Relaxed structures: Fddd TiSi2(111) on Im-3m W(100)

4 cells of TiSi2(111) on 9 of W(100), with [1-21] along [001]; the film is strained by +3.2% and −3.3% in the plane and −0.1% along its normal. The learned potential PET-MAD placed the film on the substrate, for up to three pairs of terminations. DFT then relaxed up to 6 Å on each side of the interface, with the rest of the substrate held and the rest of the film rigid, and the same atoms of each slab alone.

The interface (64 Si, 32 Ti and 72 W atoms), relaxed in r2SCAN+rVV10:
168
Lattice="-9.4765 0 0 -3.1589 -9.4765 0 0 0 40.32" pbc="T T F"
W -11.05 -7.898 7.086
W -7.891 -7.898 7.086
W -4.732 -7.898 7.086
W -11.05 -4.739 7.086
W -7.891 -4.739 7.086
W -4.732 -4.739 7.086
W -7.891 -1.58 7.086
W -4.732 -1.58 7.086
W -1.573 -1.58 7.086
W -9.474 -6.317 8.481
W -6.315 -6.317 8.481
W -3.156 -6.317 8.481
W -9.474 -3.158 8.481
W -6.315 -3.158 8.481
W -3.156 -3.158 8.481
W -9.474 0.001 8.481
W -6.315 0.001 8.481
W -3.156 0.001 8.481
W -11.056 -7.897 10.131
W -7.897 -7.897 10.131
W -4.738 -7.897 10.131
W -7.897 -4.738 10.131
W -4.738 -4.738 10.131
W -1.579 -4.738 10.131
W -7.897 -1.579 10.131
W -4.738 -1.579 10.131
W -1.579 -1.579 10.131
W -9.477 -6.318 11.675
W -6.318 -6.318 11.675
W -3.159 -6.318 11.675
W -9.477 -3.159 11.675
W -6.318 -3.159 11.675
W -3.159 -3.159 11.675
W -6.318 0 11.675
W -3.159 0 11.675
W 0 0 11.675
W -11.054 -7.897 13.276
W -7.895 -7.893 13.268
W -4.735 -7.897 13.268
W -11.054 -4.74 13.271
W -7.893 -4.73 13.266
W -4.737 -4.734 13.275
W -7.894 -1.575 13.279
W -4.737 -1.574 13.275
W -1.576 -1.579 13.273
W -9.48 -9.466 14.843
W -6.313 -9.476 14.812
W -9.475 -6.318 14.834
W -6.312 -6.313 14.81
W -3.152 -6.319 14.819
W -9.469 -3.153 14.836
W -3.157 -3.158 14.825
W -6.315 -3.147 14.819
W -9.465 -0.003 14.84
W -7.91 -7.877 16.415
W -4.729 -7.902 16.382
W -1.589 -4.756 16.409
W -7.883 -4.713 16.388
W -4.727 -4.718 16.422
W -1.56 -1.586 16.411
W -4.739 -1.544 16.408
W -11.038 -7.899 16.456
W -7.891 -1.559 16.461
W -6.313 -9.442 17.899
W -3.206 -6.406 17.924
W -6.316 -6.289 17.918
W -6.256 -3.065 17.915
W -12.601 -9.435 18.05
W -9.421 -6.249 18.039
W -9.52 -3.281 18.023
W -3.156 -3.148 17.974
W -9.498 -9.42 18.093
Si -7.613 -4.627 19.09
Si -1.454 -1.612 19.138
Si -4.852 -7.763 19.219
Si -1.931 -4.882 19.2
Si -4.671 -1.618 19.226
Si -7.809 -7.895 19.285
Ti -4.61 -4.915 19.965
Si -8.063 -0.101 20.126
Ti -10.159 -7.367 20.37
Si -9.521 -4.837 20.432
Ti -8.361 -2.553 20.384
Ti -2.909 -0.19 20.522
Ti -1.876 -3.127 21.177
Ti -3.482 -7.883 21.256
Ti -7.408 -5.765 21.285
Ti -5.929 -0.892 21.274
Si -6.137 -3.462 21.6
Si -7.818 -8.22 21.743
Si -2.237 -5.687 21.696
Si -0.543 -0.95 21.654
Si -10.665 -8.579 22.548
Si -5.086 -6.136 22.471
Si -9.056 -3.787 22.615
Si -3.579 -1.492 22.557
Si -3.883 -3.912 22.686
Si -5.404 -8.623 22.803
Si -9.435 -6.314 22.778
Si -7.795 -1.586 22.827
Si -6.849 -4.486 23.745
Si -1.349 -2.075 23.708
Si -8.461 -9.24 23.825
Si -2.947 -6.838 23.762
Ti -7.089 -7.017 24.02
Ti -11.017 -4.641 24.039
Ti -5.503 -2.301 24.037
Ti -12.581 -9.39 24.064
Ti -10.065 -7.472 24.979
Ti -4.537 -5.102 24.979
Ti -8.485 -2.733 24.979
Ti -2.957 -0.364 24.979
Si -4.72 -7.666 25.305
Si -8.669 -5.297 25.305
Si -3.141 -2.927 25.305
Si -7.089 -0.558 25.305
Si -7.734 -8.159 26.252
Si -2.206 -5.79 26.252
Si -6.155 -3.421 26.252
Si -0.626 -1.052 26.252
Si -11.993 -8.299 26.484
Si -6.465 -5.93 26.484
Si -10.414 -3.561 26.484
Si -4.886 -1.192 26.484
Si -5.53 -8.789 27.43
Si -9.479 -6.42 27.43
Si -3.951 -4.051 27.43
Si -7.899 -1.682 27.43
Ti -9.663 -8.981 27.756
Ti -4.135 -6.612 27.756
Ti -8.083 -4.243 27.756
Ti -2.555 -1.874 27.756
Ti -3.191 -9.441 28.662
Ti -7.139 -7.072 28.662
Ti -1.612 -4.703 28.662
Ti -5.56 -2.334 28.662
Si -11.248 -7.244 28.974
Si -5.72 -4.875 28.974
Si -9.669 -2.506 28.974
Si -4.141 -0.137 28.974
Si -4.832 -7.799 29.967
Si -8.781 -5.43 29.967
Si -3.253 -3.061 29.967
Si -7.201 -0.692 29.967
Si -9.063 -7.93 30.187
Si -3.535 -5.561 30.187
Si -7.484 -3.192 30.187
Si -1.956 -0.822 30.187
Si -12.07 -8.418 30.958
Si -6.542 -6.049 30.958
Si -10.49 -3.68 30.958
Si -4.962 -1.311 30.958
Ti -6.753 -8.631 31.54
Ti -10.702 -6.262 31.54
Ti -5.174 -3.893 31.54
Ti -9.122 -1.524 31.54
Ti -9.759 -9.093 32.35
Ti -4.231 -6.724 32.35
Ti -8.18 -4.355 32.35
Ti -2.652 -1.985 32.35
Si -4.538 -9.3 32.68
Si -8.486 -6.931 32.68
Si -2.958 -4.561 32.68
Si -6.907 -2.192 32.68
Si -11.926 -8.286 33.309
Si -6.398 -5.917 33.309
Si -10.346 -3.548 33.309
Si -4.818 -1.179 33.309

The strained slab of Fddd TiSi2(111) alone (64 Si and 32 Ti atoms), relaxed in r2SCAN+rVV10:
96
Lattice="-9.4765 0 0 -3.1589 -9.4765 0 0 0 28" pbc="T T F"
Si -7.781 -8.071 7.018
Si -2.253 -5.702 7.018
Si -6.201 -3.332 7.018
Si -0.673 -0.964 7.018
Si -5.676 -7.125 7.65
Si -9.625 -4.756 7.65
Si -4.097 -2.387 7.649
Si -8.045 -0.018 7.65
Ti -9.963 -7.339 8.004
Ti -4.435 -4.969 8.004
Ti -8.384 -2.6 8.005
Ti -2.855 -0.231 8.004
Ti -3.499 -7.86 8.795
Ti -7.448 -5.491 8.795
Ti -1.92 -3.122 8.795
Ti -5.868 -0.753 8.795
Si -7.698 -8.051 9.372
Si -2.17 -5.682 9.372
Si -6.118 -3.313 9.372
Si -0.59 -0.944 9.372
Si -10.673 -8.546 10.159
Si -5.145 -6.176 10.159
Si -9.093 -3.807 10.16
Si -3.565 -1.438 10.159
Si -5.427 -8.656 10.396
Si -9.376 -6.287 10.396
Si -3.848 -3.918 10.396
Si -7.796 -1.548 10.396
Si -8.454 -9.201 11.383
Si -2.926 -6.832 11.383
Si -6.874 -4.463 11.383
Si -1.346 -2.094 11.383
Ti -12.582 -9.379 11.679
Ti -7.054 -7.01 11.679
Ti -11.002 -4.641 11.679
Ti -5.475 -2.272 11.679
Ti -10.053 -7.446 12.614
Ti -4.525 -5.077 12.614
Ti -8.474 -2.708 12.614
Ti -2.946 -0.338 12.614
Si -4.708 -7.64 12.939
Si -8.657 -5.271 12.939
Si -3.129 -2.902 12.939
Si -7.078 -0.532 12.939
Si -7.722 -8.134 13.886
Si -2.194 -5.764 13.886
Si -6.143 -3.395 13.886
Si -0.615 -1.026 13.886
Si -11.981 -8.273 14.118
Si -6.453 -5.904 14.118
Si -10.402 -3.535 14.118
Si -4.874 -1.166 14.118
Si -5.518 -8.764 15.065
Si -9.467 -6.394 15.065
Si -3.939 -4.025 15.065
Si -7.887 -1.656 15.065
Ti -9.651 -8.956 15.391
Ti -4.123 -6.587 15.391
Ti -8.072 -4.217 15.391
Ti -2.543 -1.848 15.391
Ti -3.179 -9.416 16.297
Ti -7.128 -7.046 16.297
Ti -1.6 -4.677 16.297
Ti -5.548 -2.308 16.297
Si -11.236 -7.218 16.608
Si -5.708 -4.849 16.608
Si -9.657 -2.48 16.608
Si -4.129 -0.111 16.608
Si -4.821 -7.774 17.601
Si -8.769 -5.405 17.601
Si -3.241 -3.035 17.601
Si -7.19 -0.666 17.601
Si -9.052 -7.904 17.821
Si -3.524 -5.535 17.821
Si -7.472 -3.166 17.821
Si -1.944 -0.797 17.821
Si -12.058 -8.392 18.593
Si -6.53 -6.023 18.593
Si -10.479 -3.654 18.593
Si -4.951 -1.285 18.593
Ti -6.742 -8.606 19.175
Ti -10.69 -6.237 19.175
Ti -5.162 -3.867 19.175
Ti -9.111 -1.498 19.175
Ti -9.747 -9.067 19.984
Ti -4.219 -6.698 19.984
Ti -8.168 -4.329 19.984
Ti -2.64 -1.96 19.984
Si -4.526 -9.274 20.315
Si -8.475 -6.905 20.315
Si -2.947 -4.536 20.315
Si -6.895 -2.167 20.315
Si -11.914 -8.261 20.943
Si -6.386 -5.892 20.943
Si -10.334 -3.523 20.943
Si -4.806 -1.153 20.943
